Relaxed structures: Fm-3m Na2Te(110) on Fd-3m Ge(111)

3 cells of Na2Te(110) on 8 of Ge(111), with [001] along [1-21]; the film is strained by +4.4% and −4.1% in the plane and +0.4% along its normal. The learned potential PET-MAD placed the film on the substrate, for up to three pairs of terminations. DFT then relaxed up to 6 Å on each side of the interface, with the rest of the substrate held and the rest of the film rigid, and the same atoms of each slab alone.

The interface (112 Ge, 8 H, 48 Na and 24 Te atoms), relaxed in r2SCAN+rVV10:
192
Lattice="0 6.9296 0 -16.0032 0 0 0 0 56" pbc="T T F"
H -13.992 1.156 6.834
H -9.992 1.156 6.834
H -5.991 1.156 6.834
H -1.99 1.156 6.834
H -15.993 4.621 6.834
H -11.992 4.621 6.834
H -7.991 4.621 6.834
H -3.99 4.621 6.834
Ge -13.994 1.157 8.376
Ge -9.993 1.157 8.376
Ge -5.992 1.157 8.376
Ge -1.992 1.157 8.376
Ge -15.995 4.622 8.376
Ge -11.994 4.622 8.376
Ge -7.993 4.622 8.376
Ge -3.992 4.622 8.376
Ge -15.995 2.312 9.155
Ge -11.994 2.312 9.155
Ge -7.994 2.312 9.155
Ge -3.993 2.312 9.155
Ge -13.995 5.776 9.155
Ge -9.994 5.776 9.155
Ge -5.993 5.776 9.155
Ge -1.992 5.776 9.155
Ge -15.996 2.311 11.6
Ge -11.995 2.311 11.6
Ge -7.994 2.311 11.6
Ge -3.993 2.311 11.6
Ge -13.995 5.775 11.6
Ge -9.995 5.775 11.6
Ge -5.994 5.775 11.6
Ge -1.993 5.775 11.6
Ge -15.996 0.001 12.422
Ge -11.995 0.001 12.422
Ge -7.995 0.001 12.422
Ge -3.994 0.001 12.422
Ge -13.996 3.465 12.422
Ge -9.995 3.465 12.422
Ge -5.994 3.465 12.422
Ge -1.994 3.465 12.422
Ge -12.002 0 14.871
Ge -8.002 0 14.871
Ge -4.001 0 14.871
Ge 0 0 14.871
Ge -14.003 3.465 14.871
Ge -10.002 3.465 14.871
Ge -6.001 3.465 14.871
Ge -2 3.465 14.871
Ge -14.003 1.155 15.688
Ge -10.002 1.155 15.688
Ge -6.001 1.155 15.688
Ge -2 1.155 15.688
Ge -12.002 4.62 15.688
Ge -8.002 4.62 15.688
Ge -4.001 4.62 15.688
Ge 0 4.62 15.688
Ge -14.003 1.155 18.138
Ge -10.002 1.155 18.138
Ge -6.001 1.155 18.138
Ge -2 1.155 18.138
Ge -12.002 4.62 18.138
Ge -8.002 4.62 18.138
Ge -4.001 4.62 18.138
Ge 0 4.62 18.138
Ge -12.002 2.31 18.954
Ge -8.002 2.31 18.954
Ge -4.001 2.31 18.954
Ge 0 2.31 18.954
Ge -14.003 5.775 18.954
Ge -10.002 5.775 18.954
Ge -6.001 5.775 18.954
Ge -2 5.775 18.954
Ge -12.002 2.31 21.404
Ge -8.002 2.31 21.404
Ge -4.001 2.31 21.404
Ge 0 2.31 21.404
Ge -14.003 5.775 21.404
Ge -10.002 5.775 21.404
Ge -6.001 5.775 21.404
Ge -2 5.775 21.404
Ge -12.002 0 22.221
Ge -8.002 0 22.221
Ge -4.001 0 22.221
Ge 0 0 22.221
Ge -14.003 3.465 22.221
Ge -10.002 3.465 22.221
Ge -6.001 3.465 22.221
Ge -2 3.465 22.221
Ge 0 6.895 24.646
Ge -8.002 0.004 24.713
Ge -13.981 3.448 24.66
Ge -2.022 3.448 24.66
Ge -10.002 3.471 24.684
Ge -6.002 3.471 24.684
Ge -11.978 6.9 24.669
Ge -4.025 6.901 24.67
Ge -14.002 1.117 25.405
Ge -2 1.117 25.405
Ge 0 4.559 25.424
Ge -10.019 1.167 25.544
Ge -5.985 1.167 25.544
Ge -12.005 4.597 25.521
Ge -8.002 4.609 25.518
Ge -3.999 4.597 25.521
Ge -14.029 1.035 27.861
Ge -1.976 1.035 27.862
Ge -0.002 4.791 27.91
Ge -10.047 1.099 28.039
Ge -5.959 1.099 28.039
Ge -12.029 4.785 27.973
Ge -8.002 4.752 27.966
Ge -3.976 4.784 27.973
Ge -0.002 2.381 28.204
Ge -12.14 2.391 28.619
Ge -3.865 2.391 28.619
Ge -8.003 2.366 28.651
Ge -9.999 5.748 29.004
Ge -6.006 5.749 29.004
Ge -14.024 5.768 29.061
Ge -1.982 5.768 29.062
Na -16 0.514 30.904
Na 0.001 4.151 31.02
Te -13.113 2.376 31.208
Te -2.893 2.376 31.208
Na -10.579 0.556 31.29
Na -5.427 0.556 31.29
Na -10.568 4.127 31.336
Na -5.438 4.128 31.336
Te -8.003 2.347 31.355
Te 0 5.83 33.722
Na -13.32 0.58 33.776
Na -2.684 0.58 33.774
Na -13.308 4.162 33.791
Na -2.695 4.162 33.79
Na -8.002 0.555 33.89
Na -8.002 4.173 33.886
Te -10.658 5.836 33.896
Te -5.346 5.836 33.896
Na -10.669 0.652 36.378
Na -5.335 0.652 36.378
Na -0.001 0.652 36.378
Te -13.336 2.366 36.378
Te -8.002 2.366 36.378
Te -2.667 2.366 36.378
Na -10.669 4.079 36.378
Na -5.335 4.079 36.378
Na 0 4.079 36.378
Na -13.336 0.614 38.942
Na -8.002 0.614 38.942
Na -2.667 0.614 38.942
Na -13.336 4.117 38.942
Na -8.002 4.117 38.942
Na -2.668 4.117 38.942
Te -10.669 5.831 38.942
Te -5.335 5.831 38.942
Te 0 5.831 38.942
Na -10.669 0.652 41.506
Na -5.335 0.652 41.506
Na -0.001 0.652 41.506
Te -13.336 2.366 41.505
Te -8.002 2.366 41.505
Te -2.667 2.366 41.505
Na -10.669 4.079 41.506
Na -5.335 4.079 41.506
Na 0 4.079 41.506
Na -13.336 0.614 44.07
Na -8.002 0.614 44.07
Na -2.667 0.614 44.07
Na -13.336 4.117 44.07
Na -8.002 4.117 44.07
Na -2.668 4.117 44.07
Te -10.669 5.831 44.069
Te -5.335 5.831 44.069
Te 0 5.831 44.069
Na -10.668 0.636 46.637
Na -5.334 0.636 46.637
Na 0.001 0.636 46.637
Na -16 4.094 46.634
Na -10.666 4.094 46.634
Na -5.331 4.094 46.634
Te -13.336 2.369 46.671
Te -8.002 2.369 46.671
Te -2.667 2.369 46.671
Na -13.328 0.457 49.061
Na -7.994 0.457 49.061
Na -2.659 0.457 49.061
Na -13.328 4.272 49.066
Na -7.993 4.272 49.066
Na -2.659 4.272 49.066
Te -15.994 5.829 49.173
Te -10.66 5.829 49.173
Te -5.326 5.829 49.173

The strained slab of Fm-3m Na2Te(110) alone (48 Na and 24 Te atoms), relaxed in r2SCAN+rVV10:
72
Lattice="0 6.9296 0 -16.0032 0 0 0 0 32" pbc="T T F"
Na -10.658 0.795 7.149
Na -5.321 0.798 7.15
Te -13.322 2.36 7.054
Te -7.988 2.353 7.052
Te -2.656 2.365 7.053
Na -15.99 0.806 7.155
Na -15.987 3.916 7.165
Na -10.655 3.909 7.169
Na -5.328 3.912 7.167
Na -13.331 0.624 9.588
Na -7.995 0.62 9.59
Na -2.661 0.626 9.586
Na -13.332 4.1 9.585
Na -7.998 4.098 9.585
Na -2.663 4.101 9.585
Te -16 5.831 9.555
Te -10.666 5.83 9.552
Te -5.332 5.83 9.552
Na -16.001 0.648 12.153
Na -10.667 0.648 12.153
Na -5.332 0.648 12.153
Te -13.334 2.362 12.153
Te -8 2.362 12.153
Te -2.665 2.362 12.153
Na -16.001 4.075 12.153
Na -10.666 4.075 12.153
Na -5.332 4.075 12.153
Na -13.334 0.61 14.717
Na -7.999 0.61 14.717
Na -2.665 0.61 14.717
Na -13.334 4.113 14.717
Na -8 4.113 14.717
Na -2.665 4.113 14.717
Te -16.001 5.827 14.717
Te -10.667 5.827 14.717
Te -5.332 5.827 14.717
Na -16.001 0.648 17.281
Na -10.667 0.648 17.281
Na -5.332 0.648 17.281
Te -13.334 2.362 17.281
Te -8 2.362 17.281
Te -2.665 2.362 17.281
Na -16.001 4.075 17.281
Na -10.666 4.075 17.281
Na -5.332 4.075 17.281
Na -13.334 0.61 19.845
Na -7.999 0.61 19.845
Na -2.665 0.61 19.845
Na -13.334 4.113 19.845
Na -8 4.113 19.845
Na -2.665 4.113 19.845
Te -16.001 5.827 19.845
Te -10.667 5.827 19.845
Te -5.332 5.827 19.845
Na -16 0.632 22.413
Na -10.666 0.632 22.413
Na -5.332 0.632 22.413
Te -13.334 2.366 22.447
Te -8 2.366 22.447
Te -2.665 2.366 22.447
Na -15.998 4.09 22.41
Na -10.663 4.09 22.41
Na -5.329 4.09 22.41
Na -13.326 0.453 24.836
Na -7.991 0.453 24.836
Na -2.657 0.453 24.836
Na -13.325 4.268 24.842
Na -7.991 4.268 24.842
Na -2.656 4.268 24.842
Te -15.992 5.825 24.948
Te -10.658 5.825 24.948
Te -5.323 5.825 24.948
